Relaxed structures from a DFT study of these cases:
- dimethylbis(methylcyclopentadienyl)hafnium adsorbed on a full inhibitor layer of (dimethylamino)trimethylsilane (bound by SiMe3(NMe2) + H* → SiC3H9* + C2H7N; 2.5 per nm²) on amorphous HfO2 with 6.7 OH per nm²
- the reaction O-H* + Hf(MeCp)2Me2 → O-Hf(MeCp)2Me* + CH4 (Hf(MeCp)2Me2 = dimethylbis(methylcyclopentadienyl)hafnium) at a full inhibitor layer of (dimethylamino)trimethylsilane (bound by SiMe3(NMe2) + H* → SiC3H9* + C2H7N; 2.5 per nm²) on amorphous HfO2 with 6.7 OH per nm²
- the reaction O-[C3H9Si]* + Hf(MeCp)2Me2 → O-Hf(MeCp)2Me* + [C3H9Si]Me (Hf(MeCp)2Me2 = dimethylbis(methylcyclopentadienyl)hafnium) at a full inhibitor layer of (dimethylamino)trimethylsilane (bound by SiMe3(NMe2) + H* → SiC3H9* + C2H7N; 2.5 per nm²) on amorphous HfO2 with 6.7 OH per nm²
- the reaction O-H* + Hf(MeCp)2Me2 → O-Hf(MeCp)Me2* + MeCpH (Hf(MeCp)2Me2 = dimethylbis(methylcyclopentadienyl)hafnium) at a full inhibitor layer of (dimethylamino)trimethylsilane (bound by SiMe3(NMe2) + H* → SiC3H9* + C2H7N; 2.5 per nm²) on amorphous HfO2 with 6.7 OH per nm²
- dimethylbis(methylcyclopentadienyl)hafnium adsorbed on a full inhibitor layer of (dimethylamino)trimethylsilane (bound by SiMe3(NMe2) + H* → SiC3H9* + C2H7N; 2.5 per nm²), less one molecule per cell, on amorphous HfO2 with 6.7 OH per nm²
- the reaction O-H* + Hf(MeCp)2Me2 → O-Hf(MeCp)2Me* + CH4 (Hf(MeCp)2Me2 = dimethylbis(methylcyclopentadienyl)hafnium) at a full inhibitor layer of (dimethylamino)trimethylsilane (bound by SiMe3(NMe2) + H* → SiC3H9* + C2H7N; 2.5 per nm²), less one molecule per cell, on amorphous HfO2 with 6.7 OH per nm²
- the reaction O-H* + Hf(MeCp)2Me2 → O-Hf(MeCp)Me2* + MeCpH (Hf(MeCp)2Me2 = dimethylbis(methylcyclopentadienyl)hafnium) at a full inhibitor layer of (dimethylamino)trimethylsilane (bound by SiMe3(NMe2) + H* → SiC3H9* + C2H7N; 2.5 per nm²), less one molecule per cell, on amorphous HfO2 with 6.7 OH per nm²
- the reaction O-[C3H9Si]* + Hf(MeCp)2Me2 → O-Hf(MeCp)2Me* + [C3H9Si]Me (Hf(MeCp)2Me2 = dimethylbis(methylcyclopentadienyl)hafnium) at a full inhibitor layer of (dimethylamino)trimethylsilane (bound by SiMe3(NMe2) + H* → SiC3H9* + C2H7N; 2.5 per nm²), less one molecule per cell, on amorphous HfO2 with 6.7 OH per nm²

They can include metastable forms and reference structures, such as a clean host or a free molecule. Learned potentials proposed many of the starting structures, and made any amorphous part.

A slab (C6H30Hf28O63Si2), relaxed in r2SCAN+rVV10 with the first 49 atoms held:
129
Lattice="11.0452 0 0 -0.3012 10.8186 0 0 0 30" pbc="T T F"
H 3.936 6.808 6
O 4.147 7.473 6.655
H 0.503 1.544 7.021
H 2.618 3.776 7.005
O 1.034 0.885 7.479
O 1.971 3.436 7.627
H 6.892 8.544 7.691
O 1.544 9.102 7.87
O 9.528 8.735 8.066
Hf 3.057 7.979 8.209
H 4.377 10.627 8.22
O 2.018 6.307 8.3
O 4.565 9.685 8.312
O 6.901 8.257 8.61
Hf -0.088 9.996 8.559
O 10.165 4.413 8.75
Hf 2.333 1.742 8.914
O 4.261 1.958 8.916
Hf 1.026 4.792 8.981
H 6.879 6.044 8.958
O 9.872 0.572 9.287
O 6.962 5.309 9.578
O 7.571 2.533 9.751
Hf 8.725 8.243 9.782
O 1.72 0.124 9.932
Hf 5.617 9.168 10.042
O 1.548 3.061 10.13
Hf 8.717 4.309 10.109
O 3.958 7.954 10.117
Hf 5.618 2.347 10.356
O 9.403 6.454 10.389
O 10.53 9.066 10.431
O 5.564 0.263 10.567
Hf 8.797 1.012 10.78
O 7.66 9.826 10.836
O 0.983 5.385 10.872
O 5.046 4.194 10.951
O 6.887 7.56 10.973
O 9.74 2.813 11.216
Hf 6.206 5.764 11.69
O 1.466 8.172 11.661
Hf 0.733 10.249 11.7
Hf -0.152 6.857 11.828
Hf 0.517 3.438 11.92
O 7.726 4.499 11.956
O 4.279 2.079 12.061
O 6.846 1.814 12.203
Hf 3.387 7.977 12.179
O 5.192 9.052 12.168
O 9.959 0.169 12.264
O 0.986 1.483 12.342
O 4.178 6.115 12.341
O 2.791 10.179 12.546
Hf 5.163 0.3 12.63
O 10.294 5.041 12.596
Hf 7.388 8.703 12.741
Hf 4.04 3.981 12.798
O 9.406 8.098 12.787
O 2.087 3.917 13.156
O 6.747 6.891 13.47
O 6.698 10.465 13.483
Hf 7.491 3.137 13.601
O 5.798 4.282 13.607
O 0.448 9.909 13.73
O 0.378 6.885 13.921
Hf 10.791 1.069 13.992
O -0.065 3.162 14.219
O 3.004 8.109 14.239
O 8.866 1.737 14.265
O 4.445 0.107 14.522
Hf 10.221 5.163 14.581
Hf 10.15 8.604 14.75
O 8.281 4.703 14.812
O 7.95 8.775 14.83
Hf 2.249 10.079 14.753
H 5.795 4.881 14.928
Hf 7.912 0.142 15.139
O 1.573 1.236 15.071
O 6.561 1.88 15.065
O 3.912 2.857 15.122
Hf 1.861 3.34 15.141
O 3.2 5.214 15.057
Hf 7.413 6.707 15.371
Hf 1.914 6.811 15.382
O 9.631 10.53 15.399
O 9.451 6.849 15.628
O 0.748 5.059 15.808
O 5.874 5.323 15.854
O 0.989 8.628 15.868
Hf 4.906 1.36 16.023
O 3.107 10.705 16.694
O 6.228 10.739 16.691
Hf 4.183 4.715 16.821
O 6.568 7.731 16.887
H 6.116 9.806 16.959
H 10.313 3.028 17.225
O 2.412 3.532 17.216
O 2.989 6.516 17.166
H 0.106 1.471 17.375
H 5.929 7.253 17.431
H 2.502 10.755 17.438
O 5.039 2.817 17.55
C 10.911 2.403 17.897
H 7.655 4.141 17.88
H 3.09 6.975 18.002
H 8.23 5.791 18.146
H 5.585 2.853 18.337
Si 1.398 3.287 18.504
O 4.971 5.461 18.516
C 7.81 4.91 18.643
H 0.452 5.569 18.587
H 10.269 2.146 18.745
H 2.581 1.248 19.318
H 8.576 4.547 19.334
C 0.951 4.91 19.302
Si 6.228 5.35 19.555
C 2.302 2.217 19.74
H 1.843 5.42 19.675
H 6.676 7.775 19.723
H 3.221 2.706 20.07
H 0.281 4.755 20.151
H 5.813 3.006 20.421
C 6.457 6.977 20.438
H 1.688 2.028 20.625
C 5.865 4.02 20.83
H 5.559 7.256 20.995
H 7.288 6.931 21.146
H 4.911 4.215 21.326
H 6.642 4.008 21.6

A slab (C20H50Hf29O63Si2), relaxed in r2SCAN+rVV10 with the first 49 atoms held:
164
Lattice="11.0452 0 0 -0.3012 10.8186 0 0 0 32.5" pbc="T T F"
H 3.936 6.808 6
O 4.147 7.473 6.655
H 0.503 1.544 7.021
H 2.618 3.776 7.005
O 1.034 0.885 7.479
O 1.971 3.436 7.627
H 6.892 8.544 7.691
O 1.544 9.102 7.869
O 9.528 8.735 8.066
Hf 3.057 7.979 8.209
H 4.377 10.627 8.22
O 2.018 6.307 8.3
O 4.565 9.685 8.312
O 6.901 8.257 8.61
Hf -0.088 9.996 8.559
O 10.165 4.413 8.75
Hf 2.333 1.742 8.914
O 4.261 1.958 8.916
Hf 1.026 4.792 8.981
H 6.879 6.044 8.958
O 9.872 0.572 9.287
O 6.962 5.309 9.578
O 7.571 2.533 9.751
Hf 8.725 8.243 9.782
O 1.72 0.124 9.932
Hf 5.617 9.168 10.042
O 1.548 3.061 10.13
Hf 8.717 4.309 10.109
O 3.958 7.954 10.117
Hf 5.618 2.347 10.356
O 9.403 6.454 10.389
O 10.53 9.066 10.431
O 5.564 0.263 10.567
Hf 8.797 1.012 10.78
O 7.66 9.826 10.836
O 0.983 5.385 10.872
O 5.046 4.194 10.951
O 6.887 7.56 10.973
O 9.74 2.813 11.216
Hf 6.206 5.764 11.69
O 1.466 8.172 11.661
Hf 0.733 10.249 11.7
Hf -0.152 6.857 11.828
Hf 0.517 3.438 11.92
O 7.726 4.499 11.956
O 4.279 2.079 12.061
O 6.846 1.814 12.203
Hf 3.387 7.977 12.179
O 5.192 9.052 12.168
O 9.947 0.18 12.257
O 0.978 1.495 12.339
O 4.188 6.141 12.37
O 10.282 5.048 12.594
O 2.779 10.201 12.594
Hf 5.16 0.309 12.663
Hf 7.379 8.708 12.742
Hf 4.039 3.946 12.84
O 9.382 8.115 12.804
O 2.066 4.107 13.162
O 6.812 6.846 13.401
O 6.709 10.462 13.5
Hf 7.424 3.172 13.581
O 5.787 4.352 13.667
O 0.417 9.882 13.712
O 0.363 6.899 13.917
Hf 10.737 1.066 13.975
O -0.049 3.163 14.227
O 3.06 8.071 14.265
O 8.825 1.779 14.362
Hf 10.261 5.154 14.573
O 4.204 10.804 14.599
O 3.778 2.699 14.713
Hf 10.121 8.591 14.738
O 8.289 4.721 14.773
Hf 2.215 10.134 14.764
O 6.451 1.881 14.93
O 7.847 8.686 14.922
O 1.503 1.162 15.006
Hf 7.832 0.183 15.191
Hf 1.872 3.313 15.176
Hf 7.419 6.578 15.261
H 4.859 7.614 15.325
O 9.552 10.5 15.331
O 3.305 5.165 15.417
Hf 1.907 6.831 15.393
O 9.44 6.829 15.636
O 0.798 5.108 15.781
O 0.971 8.627 15.85
Hf 4.796 1.529 15.922
O 5.443 7.109 15.917
O 3.254 0.204 16.698
H 9.878 2.831 16.733
O 6.634 0.208 16.88
Hf 4.547 5.447 16.942
O 6.714 5.406 16.917
H 2.521 0.673 17.123
H 7.158 4.563 17.058
O 1.847 3.003 17.156
O 4.887 3.285 17.158
O 2.956 6.9 17.203
H 9.808 4.45 17.438
H 4.435 9.032 17.366
H 9.165 9.016 17.392
H 9.612 0.885 17.475
C 10.032 3.4 17.656
H 2.886 7.5 17.951
H 5.051 3.203 18.107
C 9.376 0.24 18.303
Si 0.76 3.326 18.332
C 9.011 9.643 18.257
H 9.284 3.061 18.377
C 4.711 9.104 18.404
H 0.548 5.774 18.467
H 6.261 7.51 18.63
Hf 6.703 10.531 18.783
O 4.414 5.304 18.919
H 3.8 0.002 19.105
H 0.82 0.979 19.145
H 6.976 2.531 19.074
C 0.982 5.008 19.115
C 5.712 8.338 19.054
H 8.454 7.053 19.227
H 2.031 5.258 19.257
C 4.245 10.07 19.314
H 5.36 1.922 19.516
C 9.145 0.633 19.638
C 6.436 1.741 19.613
C 1.043 1.957 19.579
C 8.8 9.155 19.564
H 2.103 1.97 19.846
H 9.129 1.64 20.017
H 9.957 7.445 20.042
C 8.901 7.722 19.965
H 0.478 5.058 20.085
C 5.82 8.825 20.386
C 8.661 10.279 20.411
H 0.468 2.045 20.503
H 3.4 7.7 20.457
C 4.926 9.899 20.55
Si 4.382 5.389 20.552
H 6.771 6.106 20.591
H 6.668 1.869 20.675
H 9.235 4.082 20.696
H 8.445 7.528 20.935
H 4.071 2.951 20.97
H 6.577 4.425 21.063
C 3.367 6.853 21.144
H 2.535 3.809 21.159
C 6.147 5.425 21.167
H 6.463 8.431 21.157
C 3.609 3.872 21.331
H 2.322 6.562 21.268
H 8.471 10.247 21.475
H 4.611 0.832 21.63
C 9.387 3.98 21.769
C 4.65 10.633 21.818
H 10.405 3.651 21.966
H 3.729 7.208 22.113
H 8.682 3.254 22.169
H 9.215 4.944 22.244
H 6.214 5.706 22.222
H 3.77 3.913 22.413
H 3.862 10.122 22.379
H 5.533 10.68 22.458

A slab (C19H46Hf29O63Si2), relaxed in r2SCAN+rVV10 with the first 49 atoms held:
159
Lattice="11.0452 0 0 -0.3012 10.8186 0 0 0 32.5" pbc="T T F"
H 3.936 6.808 6
O 4.147 7.473 6.655
H 0.503 1.544 7.021
H 2.618 3.776 7.005
O 1.034 0.885 7.479
O 1.971 3.436 7.627
H 6.892 8.544 7.691
O 1.544 9.102 7.869
O 9.528 8.735 8.066
Hf 3.057 7.979 8.209
H 4.377 10.627 8.22
O 2.018 6.307 8.3
O 4.565 9.685 8.312
O 6.901 8.257 8.61
Hf -0.088 9.996 8.559
O 10.165 4.413 8.75
Hf 2.333 1.742 8.914
O 4.261 1.958 8.916
Hf 1.026 4.792 8.981
H 6.879 6.044 8.958
O 9.872 0.572 9.287
O 6.962 5.309 9.578
O 7.571 2.533 9.751
Hf 8.725 8.243 9.782
O 1.72 0.124 9.932
Hf 5.617 9.168 10.042
O 1.548 3.061 10.13
Hf 8.717 4.309 10.109
O 3.958 7.954 10.117
Hf 5.618 2.347 10.356
O 9.403 6.454 10.389
O 10.53 9.066 10.431
O 5.564 0.263 10.567
Hf 8.797 1.012 10.78
O 7.66 9.826 10.836
O 0.983 5.385 10.872
O 5.046 4.194 10.951
O 6.887 7.56 10.973
O 9.74 2.813 11.216
Hf 6.206 5.764 11.69
O 1.466 8.172 11.661
Hf 0.733 10.249 11.7
Hf -0.152 6.857 11.828
Hf 0.517 3.438 11.92
O 7.726 4.499 11.956
O 4.279 2.079 12.061
O 6.846 1.814 12.203
Hf 3.387 7.977 12.179
O 5.192 9.052 12.168
O 9.945 0.181 12.258
O 0.977 1.495 12.339
O 4.187 6.141 12.37
O 10.283 5.048 12.594
O 2.779 10.2 12.593
Hf 5.16 0.31 12.663
Hf 7.379 8.707 12.741
Hf 4.039 3.945 12.841
O 9.382 8.115 12.804
O 2.065 4.105 13.164
O 6.813 6.845 13.4
O 6.711 10.462 13.498
Hf 7.424 3.173 13.58
O 5.787 4.352 13.667
O 0.417 9.881 13.712
O 0.364 6.899 13.916
Hf 10.737 1.066 13.976
O -0.05 3.162 14.229
O 3.061 8.071 14.265
O 8.824 1.779 14.365
Hf 10.261 5.154 14.573
O 4.204 10.801 14.598
O 3.776 2.696 14.713
Hf 10.121 8.591 14.736
O 8.289 4.722 14.772
Hf 2.214 10.133 14.764
O 6.449 1.879 14.923
O 7.846 8.686 14.922
O 1.501 1.162 15.008
Hf 7.832 0.183 15.189
Hf 1.872 3.311 15.179
Hf 7.419 6.578 15.261
H 4.855 7.606 15.316
O 9.552 10.5 15.329
O 3.306 5.163 15.416
Hf 1.908 6.829 15.393
O 9.441 6.829 15.635
O 0.799 5.11 15.78
O 0.972 8.626 15.85
Hf 4.798 1.524 15.921
O 5.44 7.105 15.911
O 3.252 0.204 16.699
H 9.855 2.871 16.751
O 6.621 0.208 16.872
Hf 4.548 5.445 16.941
O 6.716 5.41 16.919
H 2.518 0.676 17.118
H 7.165 4.571 17.069
O 1.837 3.007 17.162
O 4.886 3.285 17.152
O 2.954 6.893 17.207
H 9.826 4.5 17.438
H 4.445 9.007 17.359
H 9.191 9.066 17.389
H 9.589 0.937 17.47
C 10.028 3.447 17.666
H 2.882 7.486 17.959
H 5.048 3.201 18.101
C 9.36 0.287 18.297
Si 0.756 3.347 18.338
C 9.02 9.69 18.252
H 9.279 3.136 18.398
C 4.721 9.083 18.397
H 0.587 5.803 18.488
H 6.291 7.509 18.62
Hf 6.695 10.535 18.775
O 4.424 5.297 18.92
C 5.732 8.33 19.045
H 6.929 2.531 19.063
C 0.986 5.021 19.138
H 3.488 10.784 19.099
H 0.792 1.005 19.189
H 8.507 7.093 19.21
H 2.032 5.251 19.326
C 4.243 10.042 19.308
H 5.316 1.899 19.485
C 9.116 0.677 19.63
C 6.394 1.736 19.598
C 1.018 1.991 19.604
C 8.81 9.199 19.558
H 2.076 2.003 19.881
H 9.08 1.685 20.007
H 9.99 7.51 20.049
C 8.931 7.768 19.958
H 0.446 5.062 20.09
C 5.836 8.818 20.377
C 8.648 10.321 20.403
H 0.437 2.105 20.522
H 6.821 6.096 20.523
H 3.456 7.678 20.508
C 4.929 9.881 20.542
Si 4.438 5.366 20.553
H 6.608 1.87 20.662
H 4.103 2.923 20.93
H 8.464 7.562 20.92
H 6.659 4.415 21.01
C 6.222 5.411 21.12
H 6.485 8.433 21.147
H 2.599 3.807 21.223
C 3.432 6.821 21.181
C 3.682 3.844 21.338
H 2.388 6.525 21.311
H 8.454 10.287 21.466
H 4.56 0.794 21.622
C 4.645 10.611 21.811
H 6.314 5.701 22.171
H 3.802 7.159 22.153
H 3.902 3.853 22.411
H 3.889 10.072 22.389
H 5.536 10.7 22.436

A slab (C6H30Hf28O63Si2), relaxed in r2SCAN+rVV10 with the first 49 atoms held:
129
Lattice="11.0452 0 0 -0.3012 10.8186 0 0 0 30" pbc="T T F"
H 3.936 6.808 6
O 4.147 7.473 6.655
H 0.503 1.544 7.021
H 2.618 3.776 7.005
O 1.034 0.885 7.479
O 1.971 3.436 7.627
H 6.892 8.544 7.691
O 1.544 9.102 7.87
O 9.528 8.735 8.066
Hf 3.057 7.979 8.209
H 4.377 10.627 8.22
O 2.018 6.307 8.3
O 4.565 9.685 8.312
O 6.901 8.257 8.61
Hf -0.088 9.996 8.559
O 10.165 4.413 8.75
Hf 2.333 1.742 8.914
O 4.261 1.958 8.916
Hf 1.026 4.792 8.981
H 6.879 6.044 8.958
O 9.872 0.572 9.287
O 6.962 5.309 9.578
O 7.571 2.533 9.751
Hf 8.725 8.243 9.782
O 1.72 0.124 9.932
Hf 5.617 9.168 10.042
O 1.548 3.061 10.13
Hf 8.717 4.309 10.109
O 3.958 7.954 10.117
Hf 5.618 2.347 10.356
O 9.403 6.454 10.389
O 10.53 9.066 10.431
O 5.564 0.263 10.567
Hf 8.797 1.012 10.78
O 7.66 9.826 10.836
O 0.983 5.385 10.872
O 5.046 4.194 10.951
O 6.887 7.56 10.973
O 9.74 2.813 11.216
Hf 6.206 5.764 11.69
O 1.466 8.172 11.661
Hf 0.733 10.249 11.7
Hf -0.152 6.857 11.828
Hf 0.517 3.438 11.92
O 7.726 4.499 11.956
O 4.279 2.079 12.061
O 6.846 1.814 12.203
Hf 3.387 7.977 12.179
O 5.192 9.052 12.168
O 9.965 0.175 12.262
O 0.995 1.49 12.348
O 4.18 6.12 12.35
O 2.788 10.187 12.55
Hf 5.159 0.298 12.631
O 10.289 5.042 12.597
Hf 7.386 8.703 12.741
Hf 4.046 3.96 12.821
O 9.406 8.102 12.789
O 2.08 3.977 13.153
O 6.75 6.894 13.472
O 6.704 10.469 13.478
Hf 7.489 3.146 13.594
O 5.808 4.306 13.62
O 0.446 9.911 13.73
O 0.377 6.885 13.919
Hf 10.789 1.07 13.993
O -0.057 3.163 14.213
O 3.002 8.109 14.237
O 8.864 1.745 14.273
O 4.466 0.063 14.531
Hf 10.228 5.162 14.58
Hf 10.146 8.611 14.748
O 8.287 4.708 14.824
O 7.944 8.775 14.835
Hf 2.248 10.084 14.757
O 3.885 2.805 14.937
O 6.548 1.889 15.041
H 5.79 4.889 14.973
Hf 7.902 0.15 15.138
O 1.563 1.232 15.078
Hf 1.872 3.343 15.12
O 3.213 5.22 15.114
Hf 7.43 6.708 15.371
Hf 1.908 6.818 15.368
O 9.622 10.533 15.397
O 9.464 6.851 15.624
O 0.755 5.052 15.81
O 5.875 5.342 15.893
O 0.99 8.635 15.867
Hf 4.875 1.406 15.975
O 3.098 10.752 16.696
O 6.216 10.794 16.695
Hf 4.178 4.812 16.891
O 6.654 7.7 16.943
H 6.091 9.878 16.999
H 10.423 2.895 17.212
O 2.485 3.502 17.187
O 2.962 6.597 17.177
H 2.78 0.025 17.425
H 0.227 1.357 17.422
O 5.075 2.9 17.478
H 6.082 7.187 17.524
C -0.023 2.303 17.912
H 3.007 7.131 17.973
H 5.833 3.012 18.057
Si 1.491 3.233 18.494
H 0.456 5.472 18.53
O 4.89 5.463 18.632
H 10.379 2.074 18.767
H 4.495 8.483 19.143
C 0.99 4.857 19.257
H 2.684 1.219 19.363
H 7.357 7.213 19.483
H 1.862 5.42 19.599
C 2.445 2.218 19.735
H 3.391 2.709 19.977
Si 5.137 6.244 20.046
H 3.129 7.746 20.009
C 4.216 7.881 20.015
H 0.34 4.698 20.121
H 7.524 5.628 20.241
C 6.961 6.565 20.269
H 1.882 2.097 20.664
H 4.448 8.478 20.901
H 7.163 7.042 21.232
H 3.436 5.006 21.38
H 5.019 4.239 21.5
C 4.507 5.204 21.464
H 4.676 5.702 22.422

A slab (C20H50Hf29O63Si2), relaxed in r2SCAN+rVV10 with the first 49 atoms held:
164
Lattice="11.0452 0 0 -0.3012 10.8186 0 0 0 32.5" pbc="T T F"
H 3.936 6.808 6
O 4.147 7.473 6.655
H 0.503 1.544 7.021
H 2.618 3.776 7.005
O 1.034 0.885 7.479
O 1.971 3.436 7.627
H 6.892 8.544 7.691
O 1.544 9.102 7.869
O 9.528 8.735 8.066
Hf 3.057 7.979 8.209
H 4.377 10.627 8.22
O 2.018 6.307 8.3
O 4.565 9.685 8.312
O 6.901 8.257 8.61
Hf -0.088 9.996 8.559
O 10.165 4.413 8.75
Hf 2.333 1.742 8.914
O 4.261 1.958 8.916
Hf 1.026 4.792 8.981
H 6.879 6.044 8.958
O 9.872 0.572 9.287
O 6.962 5.309 9.578
O 7.571 2.533 9.751
Hf 8.725 8.243 9.782
O 1.72 0.124 9.932
Hf 5.617 9.168 10.042
O 1.548 3.061 10.13
Hf 8.717 4.309 10.109
O 3.958 7.954 10.117
Hf 5.618 2.347 10.356
O 9.403 6.454 10.389
O 10.53 9.066 10.431
O 5.564 0.263 10.567
Hf 8.797 1.012 10.78
O 7.66 9.826 10.836
O 0.983 5.385 10.872
O 5.046 4.194 10.951
O 6.887 7.56 10.973
O 9.74 2.813 11.216
Hf 6.206 5.764 11.69
O 1.466 8.172 11.661
Hf 0.733 10.249 11.7
Hf -0.152 6.857 11.828
Hf 0.517 3.438 11.92
O 7.726 4.499 11.956
O 4.279 2.079 12.061
O 6.846 1.814 12.203
Hf 3.387 7.977 12.179
O 5.192 9.052 12.168
O 9.964 0.182 12.266
O 0.997 1.493 12.343
O 4.185 6.127 12.353
Hf 5.172 0.3 12.643
O 10.278 5.048 12.592
O 2.787 10.195 12.573
Hf 4.044 3.955 12.813
O 9.397 8.106 12.789
Hf 7.375 8.701 12.751
O 2.072 4.04 13.145
O 6.746 6.889 13.483
O 6.705 10.466 13.484
Hf 7.473 3.148 13.593
O 5.799 4.305 13.634
O 0.441 9.907 13.728
O 0.366 6.891 13.921
Hf 10.787 1.069 13.99
O -0.055 3.167 14.182
O 2.994 8.098 14.235
O 8.861 1.755 14.312
Hf 10.214 5.166 14.573
O 4.21 10.809 14.564
Hf 10.134 8.6 14.737
O 3.832 2.764 14.771
O 8.281 4.684 14.844
Hf 2.248 10.081 14.758
O 7.927 8.772 14.855
O 1.571 1.229 15.049
O 6.485 1.857 14.977
Hf 1.862 3.361 15.093
H 5.756 4.825 15.101
Hf 7.909 0.156 15.158
O 3.212 5.208 15.188
Hf 7.402 6.673 15.386
Hf 1.913 6.815 15.369
O 9.626 10.526 15.395
O 9.444 6.844 15.621
O 0.745 5.054 15.796
Hf 4.787 1.491 15.894
O 0.977 8.634 15.867
O 5.861 5.301 15.99
H 10.63 2.774 16.628
O 3.39 0.005 16.695
O 6.901 0.146 16.95
Hf 4.13 4.9 17.029
O 6.636 7.563 16.995
H 6.561 8.522 17.023
O 2.527 3.479 17.156
O 2.951 6.694 17.197
H 0.248 1.264 17.264
H 2.773 0.12 17.425
O 5.108 2.959 17.373
C -0.023 2.288 17.527
H 6.016 3.115 17.662
H 8.02 3.09 17.88
H 9.85 10.034 17.894
H 2.847 7.185 18.022
H 10.177 2.256 18.212
H 0.074 5.339 18.235
Si 1.364 3.243 18.334
H 0.733 8.247 18.263
H 7.948 8.303 18.705
Hf 7.463 0.443 18.798
H 3.082 9.312 18.78
C 9.309 10.069 18.83
C 7.851 2.645 18.872
C 0.69 4.847 18.989
O 4.405 5.204 18.96
C 1.116 8.492 19.247
H 6.916 3.06 19.275
H 1.48 5.538 19.283
C 8.317 9.155 19.262
H 4.829 0.973 19.44
H 2.319 1.2 19.403
H 8.642 3.028 19.522
C 2.324 9.042 19.504
C 2.13 2.234 19.704
C 9.766 0.226 19.846
H 10.464 1.047 19.836
C 5.569 0.322 19.922
H 0.074 4.662 19.874
H 4.864 10.125 19.928
H 3.085 2.672 20.004
H 5.225 7.855 20.178
H 6.669 6.858 20.297
Si 4.646 5.48 20.549
C 0.389 8.312 20.497
C 7.865 9.585 20.537
H 1.485 2.204 20.586
H 10.44 7.893 20.574
C 5.676 7.022 20.721
C 8.579 10.748 20.904
H 5.664 0.64 20.966
C 2.434 9.281 20.98
H 5.153 3.092 21.107
H 6.622 4.071 21.139
H 2.4 6.482 21.066
H 7.091 9.117 21.123
H 2.58 10.347 21.202
C 5.558 4.069 21.38
H 3.296 8.772 21.43
H 2.447 4.769 21.48
C 3.034 5.691 21.473
C 1.134 8.77 21.525
H 5.795 7.312 21.77
H 8.736 1.79 21.975
C 8.718 0.714 22.164
H 5.467 4.169 22.466
H 3.25 5.946 22.516
H 7.777 0.475 22.661
H 9.528 0.493 22.865
C 0.79 8.785 22.97
H -0.219 8.405 23.137
H 0.847 9.796 23.385
H 1.485 8.169 23.55

A slab (C14H42Hf29O63Si2), relaxed in r2SCAN+rVV10 with the first 49 atoms held:
150
Lattice="11.0452 0 0 -0.3012 10.8186 0 0 0 32.5" pbc="T T F"
H 3.936 6.808 6
O 4.147 7.473 6.655
H 0.503 1.544 7.021
H 2.618 3.776 7.005
O 1.034 0.885 7.479
O 1.971 3.436 7.627
H 6.892 8.544 7.691
O 1.544 9.102 7.869
O 9.528 8.735 8.066
Hf 3.057 7.979 8.209
H 4.377 10.627 8.22
O 2.018 6.307 8.3
O 4.565 9.685 8.312
O 6.901 8.257 8.61
Hf -0.088 9.996 8.559
O 10.165 4.413 8.75
Hf 2.333 1.742 8.914
O 4.261 1.958 8.916
Hf 1.026 4.792 8.981
H 6.879 6.044 8.958
O 9.872 0.572 9.287
O 6.962 5.309 9.578
O 7.571 2.533 9.751
Hf 8.725 8.243 9.782
O 1.72 0.124 9.932
Hf 5.617 9.168 10.042
O 1.548 3.061 10.13
Hf 8.717 4.309 10.109
O 3.958 7.954 10.117
Hf 5.618 2.347 10.356
O 9.403 6.454 10.389
O 10.53 9.066 10.431
O 5.564 0.263 10.567
Hf 8.797 1.012 10.78
O 7.66 9.826 10.836
O 0.983 5.385 10.872
O 5.046 4.194 10.951
O 6.887 7.56 10.973
O 9.74 2.813 11.216
Hf 6.206 5.764 11.69
O 1.466 8.172 11.661
Hf 0.733 10.249 11.7
Hf -0.152 6.857 11.828
Hf 0.517 3.438 11.92
O 7.726 4.499 11.956
O 4.279 2.079 12.061
O 6.846 1.814 12.203
Hf 3.387 7.977 12.179
O 5.192 9.052 12.168
O 9.962 0.181 12.267
O 0.995 1.491 12.347
O 4.183 6.123 12.35
Hf 5.175 0.302 12.643
O 10.284 5.046 12.594
O 2.786 10.194 12.568
Hf 7.381 8.701 12.749
Hf 4.044 3.959 12.813
O 9.398 8.105 12.794
O 2.075 4.006 13.144
O 6.747 6.888 13.478
O 6.712 10.466 13.476
Hf 7.484 3.145 13.585
O 5.806 4.301 13.618
O 0.44 9.908 13.731
O 0.367 6.892 13.923
Hf 10.79 1.069 13.994
O -0.058 3.166 14.197
O 2.992 8.1 14.234
O 8.864 1.75 14.307
Hf 10.218 5.167 14.577
O 4.209 10.806 14.559
Hf 10.136 8.603 14.748
O 8.286 4.684 14.836
Hf 2.248 10.076 14.762
O 6.488 1.856 14.942
O 3.853 2.779 14.852
O 7.923 8.775 14.857
H 5.78 4.811 15.038
O 1.564 1.231 15.066
Hf 1.859 3.357 15.105
O 3.201 5.211 15.143
Hf 7.909 0.159 15.15
Hf 7.398 6.666 15.376
Hf 1.91 6.818 15.375
O 9.624 10.529 15.405
O 9.438 6.844 15.621
O 0.744 5.061 15.805
Hf 4.831 1.452 15.916
O 5.874 5.272 15.942
O 0.981 8.637 15.87
O 3.102 10.792 16.692
O 6.827 0.18 16.917
H 10.399 3.015 16.917
Hf 4.153 4.84 16.955
O 6.587 7.553 16.969
H 6.484 8.509 16.972
H 0.167 1.466 17.203
O 2.482 3.497 17.168
O 2.985 6.654 17.179
H 2.804 0.105 17.433
O 5.076 2.902 17.409
C 10.933 2.418 17.663
H 5.85 3.052 17.962
H 3.009 7.18 17.982
H 9.906 10.264 18.143
H 7.806 3.144 18.151
Si 1.369 3.294 18.394
H 0.412 5.578 18.396
H 10.211 2.207 18.453
H 8.069 8.329 18.459
Hf 7.303 0.391 18.808
O 4.601 5.216 18.831
C 9.239 10.155 18.988
C 7.676 2.586 19.089
C 0.875 4.928 19.139
C 8.278 9.131 19.154
H 4.424 10.261 19.296
H 2.313 1.196 19.382
H 4.81 1.19 19.436
H 4.507 8.143 19.5
H 6.774 2.976 19.587
H 1.741 5.445 19.56
H 7.236 6.516 19.645
C 5.309 0.258 19.734
C 2.128 2.221 19.713
H 8.505 2.887 19.732
H 0.158 4.77 19.95
H 3.084 2.638 20.038
C 9.463 0.19 20.119
H 10.074 1.06 20.301
Si 4.947 5.861 20.287
H 3.067 7.493 20.311
C 4.159 7.556 20.355
C 7.604 9.368 20.38
H 7.242 4.98 20.505
C 6.797 5.977 20.487
H 1.478 2.167 20.591
H 5.232 0.178 20.821
H 6.796 8.778 20.782
C 8.156 10.521 20.986
H 4.406 8.119 21.258
H 7.087 6.486 21.41
H 4.661 3.772 21.601
H 3.159 4.698 21.581
C 4.247 4.782 21.645
H 7.971 1.395 22.223
C 8.04 0.307 22.287
H 4.489 5.193 22.629
H 6.77 10.742 22.606
H 8.763 0.074 23.073
